Relaxed surfaces of MnTiN2 (I-42d)

Miller indices refer to the conventional cell with roughly a = 4.6 Å, c = 9.2 Å. A slab's termination, or an adsorbate's site, needn't be the most stable one. Unless it was free, the lattice is the bulk crystal's, which may come from another functional.

A (112) slab (8 Mn, 16 N and 8 Ti atoms, net moment 4 μB), relaxed in r2SCAN with the first 16 atoms held:
32
Lattice="5.5957 0 0 0 6.4822 0 0 0 23.3384" pbc="T T F"
N 0.948 1.684 9.992
N 3.746 6.419 9.992
N 3.673 3.304 10.095
N 0.875 4.798 10.095
Mn 1.841 0 10.704
Mn 4.639 1.621 10.704
Ti 1.841 3.241 10.704
Ti 4.639 4.862 10.704
N 1.869 3.178 12.634
N 4.667 4.925 12.634
N 1.795 0.063 12.737
N 4.593 1.557 12.737
Ti 5.56 0 13.346
Ti 2.762 1.621 13.346
Mn 5.56 3.241 13.346
Mn 2.762 4.862 13.346
N 2.778 1.535 7.614
N 0.121 3.368 7.655
N 2.577 4.873 7.699
N 0.026 6.376 7.712
Ti 0.958 1.612 8.034
Mn 3.731 3.245 8.039
Ti 3.679 6.43 8.044
Mn 0.902 4.843 8.15
N 2.747 1.662 15.314
N 5.546 6.475 15.321
N 5.546 3.291 15.448
N 2.772 4.846 15.504
Ti 0.9 4.905 15.803
Mn 3.666 0.053 15.938
Ti 3.683 3.223 15.85
Mn 0.868 1.619 15.976

A (110) slab (8 Mn, 16 N and 8 Ti atoms), relaxed in r2SCAN:
32
Lattice="5.5957 0 0 -1.8412 5.2841 0 0 0 26.1706" pbc="T T F"
N 2.807 1.83 7.388
Ti 2.731 0.034 7.455
N -0.88 4.688 7.503
Mn 4.514 2.716 7.621
N 1.935 4.638 8.923
Ti 0.005 0.018 9.024
Mn 1.905 2.604 8.992
N -0.004 1.948 9.128
N -0.938 4.57 10.588
Mn 0.969 5.282 10.62
N 2.86 2.032 10.728
Ti -0.905 2.647 10.691
N 0.067 2.029 12.235
Ti 1.896 2.647 12.28
N 1.855 4.58 12.319
Mn -1.832 5.283 12.264
N 2.776 1.938 13.85
Ti 2.817 0.005 13.89
Mn -0.911 2.641 13.905
N -0.853 4.671 13.934
N 1.94 4.675 15.441
Ti 0.016 0.006 15.478
Mn 1.891 2.641 15.549
N -0.016 1.929 15.581
N -0.923 4.59 17.041
Ti -0.914 2.661 17.146
N 2.857 1.997 17.246
Mn 0.986 5.247 17.177
Mn 5.437 0.075 18.549
N 0.042 2.047 18.666
Ti 1.812 2.678 18.714
N 1.888 4.473 18.783

A (111) slab (14 Mn, 28 N and 14 Ti atoms), relaxed in r2SCAN with the first 21 atoms held:
56
Lattice="6.4822 0 0 -3.2411 9.6817 0 0 0 25.0673" pbc="T T F"
N 0.063 1.638 10.404
Ti 1.621 2.692 10.846
Mn 4.862 2.692 10.846
N 1.557 8.628 11.168
N -1.557 8.586 11.287
Mn 0 0 11.609
Ti 3.241 0 11.609
N 3.304 5.937 11.931
N -0.063 5.894 12.051
Ti -1.621 6.99 12.373
Mn 1.621 6.99 12.373
N 1.557 3.245 12.695
N 4.925 3.203 12.814
Ti 0 4.298 13.136
Mn 3.241 4.298 13.136
N 3.304 0.553 13.458
N -0.063 0.511 13.578
Mn 1.621 1.607 13.9
Ti 4.862 1.607 13.9
N -1.684 7.543 14.222
N 1.684 7.501 14.341
N -0.042 2.824 7.596
N 3.361 2.812 7.574
Ti 4.88 3.796 7.852
Mn 1.691 3.422 7.996
N 1.573 0.103 8.383
N 4.849 0.089 8.368
Ti -0.028 1.075 8.532
Mn 3.194 1.037 8.594
N 3.213 7.044 9.085
N -0.057 7.126 9.102
Ti 1.585 8.088 9.275
Mn -1.578 8.12 9.363
N 4.817 4.38 9.648
N 1.673 4.273 9.685
Mn 0.008 5.436 10.068
Ti 3.238 5.46 10.052
N 3.175 1.584 10.505
Ti 3.246 8.583 14.638
Mn -0.016 8.598 14.697
N 0.053 4.825 14.992
N 3.221 4.857 15.113
Ti 1.617 5.894 15.436
Mn -1.576 5.924 15.482
N 4.856 2.131 15.812
N 1.72 2.119 15.96
Ti 3.294 3.203 16.044
Mn 0.046 3.166 16.057
N 3.282 9.093 16.538
Ti 1.631 0.4 16.824
Mn 4.872 0.425 16.846
N -0.025 9.063 16.76
N 1.585 6.379 17.248
N -1.527 6.416 17.392
Ti 0.012 7.324 17.65
Mn 3.282 7.331 17.574

A (111) slab (14 Mn, 28 N and 14 Ti atoms, net moment 1.7 μB), relaxed in r2SCAN with the first 21 atoms held:
56
Lattice="6.4822 0 0 -3.2411 9.6817 0 0 0 25.0673" pbc="T T F"
N 0.063 1.638 10.404
Ti 1.621 2.692 10.846
Mn 4.862 2.692 10.846
N 1.557 8.628 11.168
N -1.557 8.586 11.287
Mn 0 0 11.609
Ti 3.241 0 11.609
N 3.304 5.937 11.931
N -0.063 5.894 12.051
Ti -1.621 6.99 12.373
Mn 1.621 6.99 12.373
N 1.557 3.245 12.695
N 4.925 3.203 12.814
Ti 0 4.298 13.136
Mn 3.241 4.298 13.136
N 3.304 0.553 13.458
N -0.063 0.511 13.578
Mn 1.621 1.607 13.9
Ti 4.862 1.607 13.9
N -1.684 7.543 14.222
N 1.684 7.501 14.341
N 3.407 2.737 7.508
N -0.041 2.609 7.562
Ti 4.912 3.645 7.815
Mn 1.679 3.449 7.926
N 1.668 9.654 8.381
N -1.622 9.538 8.495
Ti 0.001 0.978 8.556
Mn 3.253 1.056 8.551
N -0.142 7.162 9.119
N 3.339 7.1 9.175
Ti 1.604 8.064 9.306
Mn -1.602 8.087 9.407
N 4.83 4.346 9.627
N 1.694 4.328 9.755
Mn 0.004 5.412 10.071
Ti 3.277 5.399 10.073
N 3.178 1.602 10.574
Ti 3.245 8.584 14.643
Mn -0.015 8.599 14.702
N 0.054 4.824 14.989
N 3.222 4.857 15.11
Ti 1.618 5.893 15.44
Mn -1.573 5.923 15.485
N 4.859 2.131 15.81
N 1.722 2.121 15.96
Ti 3.296 3.205 16.044
Mn 0.048 3.166 16.058
N 3.28 9.092 16.541
Ti 1.631 0.4 16.821
Mn 4.871 0.428 16.85
N -0.023 9.066 16.758
N 1.59 6.374 17.249
N -1.535 6.409 17.393
Ti 0.009 7.319 17.638
Mn 3.282 7.329 17.58

A (102) slab (14 Mn, 28 N and 14 Ti atoms), relaxed in r2SCAN:
56
Lattice="4.5836 0 0 0 12.9332 0 0 0 24.5262" pbc="T T F"
N 1.302 0.015 7.373
N 1.201 9.887 7.383
Ti 2.279 11.309 7.443
Ti 2.227 1.619 7.517
N 1.177 3.139 7.534
N 1.097 6.521 7.528
Mn 2.127 4.911 7.623
Mn 2.107 8.167 7.592
N 3.446 1.63 8.964
Ti 0.005 3.213 9.038
N 3.55 4.812 9.019
Ti 4.578 6.49 9.003
Mn 0.027 9.73 8.993
N 3.371 11.34 9.021
Mn 0.059 12.918 8.994
N 3.449 8.081 9.087
Mn 2.282 1.598 10.641
Mn 2.295 4.848 10.648
N 1.168 6.53 10.588
N 1.244 9.697 10.647
Ti 2.3 11.297 10.642
N 1.064 3.222 10.664
Ti 2.311 8.078 10.654
N 1.149 12.856 10.71
N 3.441 11.361 12.199
N 3.507 1.6 12.263
Ti 4.58 3.221 12.267
N 3.441 4.771 12.327
Mn 0.021 6.449 12.255
N 3.375 8.066 12.263
Mn 0.021 9.683 12.271
Ti 4.58 12.911 12.26
N 1.149 3.277 13.816
Mn 2.282 1.601 13.886
Ti 2.3 4.835 13.885
N 1.244 6.435 13.879
Ti 2.311 8.055 13.872
N 1.167 9.602 13.938
Mn 2.295 11.284 13.878
N 1.063 12.911 13.863
N 3.449 8.052 15.438
Mn 0.059 3.214 15.532
N 3.371 4.792 15.506
Mn 0.026 6.402 15.533
Ti 4.578 9.642 15.523
N 3.549 11.32 15.508
Ti 0.004 12.919 15.489
N 3.445 1.569 15.563
Mn 2.108 7.966 16.934
Mn 2.127 11.222 16.903
N 1.177 0.061 16.993
Ti 2.227 1.58 17.01
N 1.097 9.611 16.998
Ti 2.277 4.824 17.083
N 1.2 6.246 17.142
N 1.301 3.184 17.154
